Relaxed structures from a DFT study of a free-standing (101) film of 5 cation layers cut from tetragonal (P42/nmc) Hf0.5Zr0.5O2; indexed on a 3.6 × 3.6 × 5.2 Å cell, Hf and Zr in alternate planes, with 1 HF taken up on each face per 45 Å² cell

They can include metastable forms, forms that only their symmetry keeps from distorting, and reference structures, such as a clean host or a free molecule. Many lattices were held, and may come from another functional. Learned potentials proposed many of the starting structures, and made any amorphous part.

A film (2 F, 2 H, 10 Hf, 40 O and 10 Zr atoms), relaxed in r2SCAN+rVV10:
64
Lattice="7.1594 0 0 3.5797 6.2971 0 0 0 29.8" pbc="T T F"
F 1.546 1.387 7.012
H 7.163 0.242 7.122
O 10.269 6.274 7.922
O 3.653 0.187 8.394
O 5.382 3.67 8.412
O 8.891 3.708 8.5
Zr 1.877 1.483 8.929
Hf 7.122 4.564 9.026
Zr 5.325 1.369 9.167
Hf 3.558 4.53 9.158
O 7.181 2.123 9.687
O 3.565 2.399 9.66
O 5.131 5.883 9.852
O 9.135 5.814 10.031
O 7.09 4.417 11.033
O 3.622 4.371 11.216
O 5.319 1.686 11.356
O 1.82 1.636 11.457
Zr 5.337 5.691 11.95
Hf 3.558 2.501 12.04
Hf 7.16 2.513 11.956
Zr 8.952 5.657 12.043
O 3.587 0.205 12.608
O 7.13 0.28 12.587
O 5.434 3.781 12.872
O 8.878 3.772 12.856
O 3.563 2.348 14.07
O 7.165 2.34 14.054
O 5.349 5.943 14.337
O 8.955 5.906 14.37
Hf 7.15 0.495 14.943
Zr 5.384 3.611 14.919
Hf 3.572 0.455 14.95
Zr 8.927 3.633 14.953
O 3.592 4.484 15.53
O 7.141 4.502 15.528
O 1.77 1.734 15.817
O 5.372 1.746 15.818
O 3.61 0.303 16.993
O 7.095 0.312 17.032
O 5.371 3.838 17.307
O 8.949 3.927 17.27
Hf 3.603 4.72 17.81
Zr 1.791 1.573 17.86
Zr 5.383 1.593 17.923
Hf 7.14 4.722 17.959
O 7.208 2.478 18.447
O 3.545 2.455 18.508
O 5.418 5.989 18.681
O 8.81 5.989 18.855
O 3.686 4.609 19.83
O 6.924 4.491 20.047
O 1.813 1.703 20.193
O 5.394 2.019 20.206
Hf 3.549 2.765 20.692
Zr 5.357 5.864 20.754
Hf 7.277 2.595 20.897
Zr 8.92 5.804 20.876
O 7.115 0.432 21.376
O 3.598 0.438 21.482
O 9.011 3.867 21.497
O 4.763 4.107 21.973
H 5.347 3.746 22.66
F 6.833 2.783 22.788
